Relaxed surfaces of AlGaAsSbCdZnS2 (P21)

Miller indices refer to the conventional cell with roughly a = 8.1 Å, b = 6.7 Å, c = 7.0 Å, beta = 90.5°. A slab's termination, or an adsorbate's site, needn't be the most stable one. Unless it was free, the lattice is the bulk crystal's, which may come from another functional.

A (100) slab (4 Al, 4 As, 4 Cd, 4 Ga, 8 S, 4 Sb and 4 Zn atoms), relaxed in r2SCAN:
32
Lattice="6.713 0 0 0 7.0717 0 0 0 28.6361" pbc="T T F"
S 2.522 3.899 7.135
S 6.128 6.393 7.21
Zn 0.378 4.375 7.682
Cd 3.699 6.032 7.753
Ga 3.142 2.886 9.134
Al 6.682 0.304 9.187
Sb 5.761 2.777 9.186
As 2.404 0.567 9.315
As 5.755 6.37 11.228
Al 3.315 6.608 11.34
Ga 6.507 4.048 11.367
Sb 2.415 4.115 11.354
Cd 0.12 0.594 13.211
S 2.726 0.559 13.314
Zn 3.464 2.825 13.348
S 5.847 2.992 13.375
S 2.491 3.856 15.261
Zn 0.108 4.022 15.288
S 6.082 6.289 15.322
Cd 3.477 6.253 15.425
Al 6.672 0.24 17.296
Sb 5.772 2.733 17.282
Ga 3.151 2.8 17.269
As 2.399 0.478 17.408
As 5.761 6.281 19.321
Sb 2.404 4.071 19.45
Al 3.326 6.544 19.449
Ga 6.499 3.962 19.502
Cd 0.343 0.815 20.883
Zn 3.734 2.472 20.954
S 2.771 0.454 21.426
S 5.878 2.949 21.501
